Relaxed structures: LaAuGe

In LaAuGe, one Ge atom in 12 was replaced by Zn, As or In. All runs used one cell of 36 atoms, in which the atoms and the lattice relaxed.

LaAuGe (P-6m2), relaxed in r2SCAN:
{"group": "P-6m2", "cell": {"a": 4.434, "c": 4.254}, "sites": [["Au", "1f", "2/3", "1/3", 0.5], ["Ge", "1d", "1/3", "2/3", 0.5], ["La", "1a", 0, 0, 0]]}

LaAuGe (P-6m2), relaxed in HSE06:
{"group": "P-6m2", "cell": {"a": 4.435, "c": 4.246}, "sites": [["Au", "1f", "2/3", "1/3", 0.5], ["Ge", "1d", "1/3", "2/3", 0.5], ["La", "1a", 0, 0, 0]]}

LaAuGe (P-6m2), relaxed in HISS:
{"group": "P-6m2", "cell": {"a": 4.424, "c": 4.255}, "sites": [["Au", "1d", "1/3", "2/3", 0.5], ["Ge", "1f", "2/3", "1/3", 0.5], ["La", "1a", 0, 0, 0]]}

Zn substituting for Ge in LaAuGe (P-6m2), 1 in 12, relaxed in r2SCAN:
{"group": "R32", "cell": {"a": 15.446, "c": 12.585}, "sites": [["Au", "9e", 0, 0.3345, 0.5], ["Au", "9e", 0, 0.8343, 0.5], ["Au", "18f", 0.0009, 0.8354, 0.832], ["Ge", "6c", 0, 0, 0.1854], ["Ge", "9e", 0, 0.5008, 0.5], ["Ge", "18f", 0.0018, 0.5016, 0.8325], ["La", "9d", 0, 0.1675, 0], ["La", "9d", 0, 0.668, 0], ["La", "18f", 0.0003, 0.1716, 0.3362], ["Zn", "3b", 0, 0, 0.5]]}

Zn substituting for Ge in LaAuGe (P-6m2), 1 in 12, relaxed in PBEsol:
{"group": "R32", "cell": {"a": 15.475, "c": 11.987}, "sites": [["Au", "9e", 0, 0.3343, 0.5], ["Au", "9e", 0, 0.8338, 0.5], ["Au", "18f", 0.001, 0.8353, 0.8323], ["Ge", "6c", 0, 0, 0.1877], ["Ge", "9e", 0, 0.5003, 0.5], ["Ge", "18f", 0.0021, 0.5017, 0.8329], ["La", "9d", 0, 0.166, 0], ["La", "9d", 0, 0.6678, 0], ["La", "18f", 0.0002, 0.1695, 0.3368], ["Zn", "3b", 0, 0, 0.5]]}

Zn substituting for Ge in LaAuGe (P-6m2), 1 in 12, relaxed in HSE06:
{"group": "R32", "cell": {"a": 15.457, "c": 12.555}, "sites": [["Au", "9e", 0, 0.3347, 0.5], ["Au", "9e", 0, 0.8327, 0.5], ["Au", "18f", 0.0011, 0.8357, 0.8305], ["Ge", "6c", 0, 0, 0.1881], ["Ge", "9e", 0, 0.5007, 0.5], ["Ge", "18f", 0.0026, 0.5018, 0.832], ["La", "9d", 0, 0.1676, 0], ["La", "9d", 0, 0.6688, 0], ["La", "18f", 0.0002, 0.1722, 0.3366], ["Zn", "3b", 0, 0, 0.5]]}

Zn substituting for Ge in LaAuGe (P-6m2), 1 in 12, relaxed in HISS:
{"group": "R32", "cell": {"a": 15.419, "c": 12.594}, "sites": [["Au", "9e", 0, 0.3347, 0.5], ["Au", "9e", 0, 0.8326, 0.5], ["Au", "18f", 0.0011, 0.8356, 0.8306], ["Ge", "6c", 0, 0, 0.1869], ["Ge", "9e", 0, 0.5007, 0.5], ["Ge", "18f", 0.0024, 0.5016, 0.8321], ["La", "9d", 0, 0.1675, 0], ["La", "9d", 0, 0.6688, 0], ["La", "18f", 0.0002, 0.1721, 0.3365], ["Zn", "3b", 0, 0, 0.5]]}

As substituting for Ge in LaAuGe (P-6m2), 1 in 12, relaxed in r2SCAN:
{"group": "R32", "cell": {"a": 15.369, "c": 12.738}, "sites": [["As", "3b", 0, 0, 0.5], ["Au", "9e", 0, 0.3338, 0.5], ["Au", "9e", 0, 0.8299, 0.5], ["Au", "18f", 0.0002, 0.8333, 0.1676], ["Ge", "6c", 0, 0, 0.168], ["Ge", "9e", 0, 0.5, 0.5], ["Ge", "18f", 0.0003, 0.4992, 0.8338], ["La", "9d", 0, 0.1664, 0], ["La", "9d", 0, 0.6677, 0], ["La", "18f", 0.0002, 0.1669, 0.6669]]}

As substituting for Ge in LaAuGe (P-6m2), 1 in 12, relaxed in PBEsol:
{"group": "R32", "cell": {"a": 15.281, "c": 12.423}, "sites": [["As", "3b", 0, 0, 0.5], ["Au", "9e", 0, 0.3336, 0.5], ["Au", "9e", 0, 0.8305, 0.5], ["Au", "18f", 0.0002, 0.8332, 0.167], ["Ge", "6c", 0, 0, 0.168], ["Ge", "9e", 0, 0.4999, 0.5], ["Ge", "18f", 0.0001, 0.4991, 0.8342], ["La", "9d", 0, 0.1663, 0], ["La", "9d", 0, 0.6675, 0], ["La", "18f", 0.0002, 0.1662, 0.667]]}

As substituting for Ge in LaAuGe (P-6m2), 1 in 12, relaxed in HSE06:
{"group": "R32", "cell": {"a": 15.359, "c": 12.727}, "sites": [["As", "3b", 0, 0, 0.5], ["Au", "9e", 0, 0.3337, 0.5], ["Au", "9e", 0, 0.8306, 0.5], ["Au", "18f", 0.0003, 0.8333, 0.1674], ["Ge", "6c", 0, 0, 0.1684], ["Ge", "9e", 0, 0.5, 0.5], ["Ge", "18f", 0, 0.4992, 0.8338], ["La", "9d", 0, 0.1665, 0], ["La", "9d", 0, 0.6676, 0], ["La", "18f", 0.0001, 0.1669, 0.667]]}

As substituting for Ge in LaAuGe (P-6m2), 1 in 12, relaxed in HISS:
{"group": "R32", "cell": {"a": 15.325, "c": 12.748}, "sites": [["As", "3b", 0, 0, 0.5], ["Au", "9e", 0, 0.3337, 0.5], ["Au", "9e", 0, 0.8307, 0.5], ["Au", "18f", 0.0003, 0.8333, 0.1674], ["Ge", "6c", 0, 0, 0.1687], ["Ge", "9e", 0, 0.5, 0.5], ["Ge", "18f", 0, 0.4992, 0.8336], ["La", "9d", 0, 0.1665, 0], ["La", "9d", 0, 0.6676, 0], ["La", "18f", 0.0001, 0.167, 0.6671]]}

In substituting for Ge in LaAuGe (P-6m2), 1 in 12, relaxed in r2SCAN:
{"group": "R32", "cell": {"a": 15.516, "c": 12.582}, "sites": [["Au", "9e", 0, 0.3346, 0.5], ["Au", "9e", 0, 0.827, 0.5], ["Au", "18f", 0.0013, 0.8367, 0.8321], ["Ge", "6c", 0, 0, 0.1945], ["Ge", "9e", 0, 0.5013, 0.5], ["Ge", "18f", 0.0034, 0.5025, 0.8324], ["In", "3b", 0, 0, 0.5], ["La", "9d", 0, 0.1681, 0], ["La", "9d", 0, 0.6691, 0], ["La", "18f", 0.0003, 0.1756, 0.6657]]}

In substituting for Ge in LaAuGe (P-6m2), 1 in 12, relaxed in PBEsol:
{"group": "R32", "cell": {"a": 15.522, "c": 12.03}, "sites": [["Au", "9e", 0, 0.3346, 0.5], ["Au", "9e", 0, 0.827, 0.5], ["Au", "18f", 0.0011, 0.8366, 0.8315], ["Ge", "6c", 0, 0, 0.1985], ["Ge", "9e", 0, 0.5011, 0.5], ["Ge", "18f", 0.0035, 0.5026, 0.8328], ["In", "3b", 0, 0, 0.5], ["La", "9d", 0, 0.1662, 0], ["La", "9d", 0, 0.6694, 0], ["La", "18f", 0.0006, 0.1745, 0.6651]]}

In substituting for Ge in LaAuGe (P-6m2), 1 in 12, relaxed in HSE06:
{"group": "R32", "cell": {"a": 15.52, "c": 12.553}, "sites": [["Au", "9e", 0, 0.3346, 0.5], ["Au", "9e", 0, 0.8265, 0.5], ["Au", "18f", 0.0014, 0.8369, 0.8306], ["Ge", "6c", 0, 0, 0.1975], ["Ge", "9e", 0, 0.5011, 0.5], ["Ge", "18f", 0.0038, 0.5026, 0.8321], ["In", "3b", 0, 0, 0.5], ["La", "9d", 0, 0.1688, 0], ["La", "9d", 0, 0.6699, 0], ["La", "18f", 0.0003, 0.1761, 0.6653]]}

In substituting for Ge in LaAuGe (P-6m2), 1 in 12, relaxed in HISS:
{"group": "R32", "cell": {"a": 15.483, "c": 12.584}, "sites": [["Au", "9e", 0, 0.3346, 0.5], ["Au", "9e", 0, 0.8266, 0.5], ["Au", "18f", 0.0013, 0.8367, 0.8304], ["Ge", "6c", 0, 0, 0.1959], ["Ge", "9e", 0, 0.501, 0.5], ["Ge", "18f", 0.0036, 0.5025, 0.8319], ["In", "3b", 0, 0, 0.5], ["La", "9d", 0, 0.1686, 0], ["La", "9d", 0, 0.6698, 0], ["La", "18f", 0.0002, 0.1758, 0.6654]]}
